Relaxed point defects in Ti6Ga2O (Fm-3m)

Each is one defect in a periodic cell, named by the atoms that it adds and removes. Nearby atoms may have rearranged, and its site needn't be the most stable one. Unless it was free, the lattice is the bulk crystal's, which may come from another functional.

One interstitial Ga atom (Ga13O6Ti36, charge +2, atomic moments summing to 0.9 μB), loosely relaxed in r2SCAN:
55
Lattice="8.0907 -4.0454 4.0454 8.0907 4.0454 -4.0454 4.0454 8.0907 4.0454" pbc="T T T"
O 8.112 4.058 -4.016
Ga 10.254 6.098 -2.118
Ga 10.16 2.081 -1.959
Ti 8.39 4.293 -1.985
Ga 6.738 2.715 -1.389
Ti 10.113 7.873 -0.176
Ti 4.144 1.962 -0.126
O 8.133 0.084 0.024
Ti 10.224 0.063 0.013
O 4.088 4.06 0.005
O 12.193 4.059 -0.013
Ti 14.255 4.074 0.023
Ti 8.147 5.984 0.041
Ti 2.129 0.003 0.054
Ti 12.188 1.946 0.059
Ti 10.149 4.166 0.075
Ti 12.201 6.17 0.062
Ti 11.987 10.053 0.071
Ti 8.359 2.152 0.277
Ti 6.13 4.276 0.31
Ga 9.548 9.573 1.481
Ti 12.195 -0.111 1.947
Ti 4.147 0.076 1.919
Ti 16.19 3.958 1.875
Ga 6.106 -1.984 2.047
Ga 14.166 2.007 2.037
Ga 14.11 6.123 1.99
Ti 12.024 8.161 1.958
Ti 8.093 0.054 2.131
Ga 10.213 2.045 2.109
Ga 6.136 2.09 2.076
Ti 4.075 4.062 2.132
Ti 12.133 4.091 2.105
Ti 8.196 4.171 2.076
Ga 10.144 6.102 2.061
Ti 7.906 7.88 2.055
Ti 16.226 8.169 2.129
Ga 5.974 6.096 2.163
Ti 15.959 6.053 3.845
O 16.054 3.96 3.948
Ti 8.101 -1.933 4.02
Ti 10.09 0.004 4.042
Ti 13.984 4 4.042
Ti 12.137 6.058 4.044
Ti 10.074 8.174 3.957
Ti 8.12 1.96 4.082
Ti 12.119 2.099 4.067
Ti 5.979 4.138 4.11
O 8.096 4.066 4.12
Ti 10.222 4.078 4.093
Ti 8.172 6.177 4.146
Ti 18.125 7.989 4.091
Ti 12.103 4.054 6.038
Ga 10.094 2.002 6.069
Ga 14.139 6.066 6.056

One interstitial Ga atom (Ga13O6Ti36, charge +3), loosely relaxed in HSE06:
55
Lattice="8.0907 -4.0454 4.0454 8.0907 4.0454 -4.0454 4.0454 8.0907 4.0454" pbc="T T T"
Ga 10.246 6.105 -2.106
Ga 10.159 2.084 -1.957
Ti 8.394 4.301 -2.003
Ga 6.778 2.734 -1.372
Ti 10.135 7.893 -0.167
Ti 4.118 1.954 -0.122
O 0.026 0.022 0.017
O 8.128 0.069 0.031
Ti 10.22 0.065 0.001
O 12.183 4.048 -0.016
O 4.093 4.063 0.009
Ti 14.248 4.067 0.017
Ti 8.159 6 0.047
Ti 2.126 -0.01 0.064
Ti 12.188 1.923 0.052
Ti 10.137 4.154 0.083
Ti 12.193 6.167 0.06
Ti 11.99 10.049 0.058
Ti 8.356 2.132 0.294
Ti 6.127 4.285 0.309
Ga 9.552 9.57 1.501
Ti 12.184 -0.127 1.945
Ti 4.143 0.068 1.908
Ti 16.188 3.977 1.875
Ga 6.099 -1.992 2.041
Ga 14.178 2.013 2.042
Ga 14.11 6.115 1.99
Ti 12.031 8.149 1.954
Ti 8.089 0.052 2.141
Ga 10.211 2.039 2.112
Ga 6.139 2.089 2.077
Ti 4.093 4.057 2.138
Ti 12.126 4.091 2.106
Ti 8.186 4.173 2.071
Ga 10.145 6.097 2.06
Ti 7.913 7.899 2.074
Ti 16.203 8.167 2.123
Ga 5.98 6.102 2.155
Ti 15.975 6.079 3.863
Ti 8.09 -1.921 4.024
Ti 10.092 0.012 4.05
Ti 14 4.009 4.039
O 16.073 3.977 3.958
Ti 12.139 6.04 4.042
Ti 10.065 8.164 3.952
Ti 8.114 1.946 4.079
Ti 12.132 2.108 4.07
Ti 5.958 4.134 4.105
O 8.085 4.066 4.117
Ti 10.217 4.08 4.084
Ti 8.17 6.179 4.134
Ti 18.12 7.979 4.075
Ti 12.116 4.06 6.017
Ga 10.097 2.007 6.061
Ga 14.136 6.069 6.054

One interstitial Ga atom (Ga13O6Ti36, charge +2, atomic moments summing to 0.9 μB), relaxed in HSE06:
55
Lattice="8.0907 -4.0454 4.0454 8.0907 4.0454 -4.0454 4.0454 8.0907 4.0454" pbc="T T T"
O 8.104 4.034 -3.973
Ga 10.253 6.08 -2.131
Ga 10.186 2.077 -1.956
Ti 8.377 4.273 -1.946
Ga 6.711 2.692 -1.349
Ti 10.052 7.84 -0.217
Ti 6.056 0.141 -0.079
Ti 4.142 1.931 -0.147
Ti 10.24 0.061 0.026
Ti 12.219 1.978 0.024
O 4.101 4.046 -0.02
O 12.216 4.118 -0.032
Ti 14.227 4.075 0.011
Ti 8.136 5.951 0.04
Ti 2.097 -0.01 0.072
O 8.146 0.098 0.079
Ti 10.185 4.135 0.057
Ti 12.176 6.238 0.065
Ti 12 10.012 0.094
Ti 8.38 2.181 0.3
Ti 6.079 4.285 0.312
Ga 9.56 9.52 1.472
Ti 16.191 3.984 1.827
Ti 12.204 -0.127 1.905
Ti 4.171 0.069 1.905
Ga 14.161 2.007 2.041
Ga 14.1 6.139 1.989
Ti 7.853 7.893 2.015
Ti 12.066 8.219 2.014
Ga 6.108 -1.976 2.054
Ga 10.236 2.045 2.112
Ga 6.132 2.103 2.077
Ti 4.056 4.069 2.116
Ti 12.118 4.116 2.072
Ti 8.192 4.156 2.074
Ga 10.142 6.133 2.058
Ti 8.084 0.066 2.178
Ga 5.956 6.087 2.168
Ti 16.268 8.125 2.164
Ti 15.955 5.997 3.824
O 15.999 3.906 3.906
Ti 8.096 -1.94 4.024
Ti 10.123 -0.004 4.023
Ti 13.934 4.008 4.04
Ti 8.107 1.982 4.081
Ti 12.11 2.104 4.057
Ti 6.014 4.13 4.114
O 8.136 4.093 4.144
Ti 10.253 4.085 4.077
Ti 12.141 6.061 4.058
Ti 8.194 6.219 4.111
Ti 18.14 7.968 4.129
Ga 10.102 1.993 6.068
Ti 12.087 4.056 6.065
Ga 14.123 6.062 6.051

One interstitial Ga atom (Ga13O6Ti36, charge +1), relaxed in HSE06:
55
Lattice="8.0907 -4.0454 4.0454 8.0907 4.0454 -4.0454 4.0454 8.0907 4.0454" pbc="T T T"
Ga 6.038 2.027 -1.996
Ga 10.102 6.102 -2.004
Ti 8.088 4.039 -1.938
Ga 10.127 2.001 -1.673
Ti 6.028 0.045 -0.031
Ti 14.016 0.06 0.005
O 16.072 0.118 -0.009
Ti 1.956 0.316 -0.032
Ti 12.165 1.939 0.042
Ti 4.071 1.971 0
Ti 8.075 2.106 0.042
Ti 6.155 4.019 -0.004
O 12.13 4.028 -0.049
O 4.055 4.059 0.043
Ti 10.033 4.076 0.014
Ti 14.216 4.09 -0.011
Ti 8.102 5.981 -0.032
Ti 12.114 6.114 -0.006
Ti 10.156 8.042 0.017
O 8.069 8.092 0.027
Ti 11.809 10.155 -0.014
Ga 6.058 6.092 1.735
Ti 4.021 -0.034 1.867
Ti 8.101 4.042 1.933
Ti 12.163 8.099 1.875
Ga 6.09 -2.009 2.032
Ti 12.152 -0.018 1.963
Ga 6.073 1.975 1.991
Ga 10.127 1.999 2.001
Ga 14.153 2.041 2.045
Ti 16.175 4.036 1.964
Ga 10.155 6.069 1.984
Ti 8.097 0.004 2.074
Ti 12.129 4.055 2.083
Ga 14.165 6.034 2.052
Ti 8.08 8.105 2.15
Ti 16.177 8.084 2.111
Ti 4.056 4.063 2.164
Ti 8.005 -1.844 4.049
Ti 10.056 -0.049 4.047
Ti 8.173 1.84 4.033
Ti 12.12 2.105 4.015
Ti 6.136 3.724 4.037
O 8.201 3.928 4.045
Ti 10.257 3.987 4.026
Ti 14.06 4.089 4.025
Ti 8.413 6.032 4.013
Ti 12.098 5.995 4.004
O 12.16 8.089 4.007
Ga 6.064 6.065 4.088
Ti 16.225 6.146 4.071
Ti 14.26 8.042 4.074
Ga 10.083 2.009 6.041
Ti 12.13 4.07 5.967
Ga 14.156 6.105 6.028
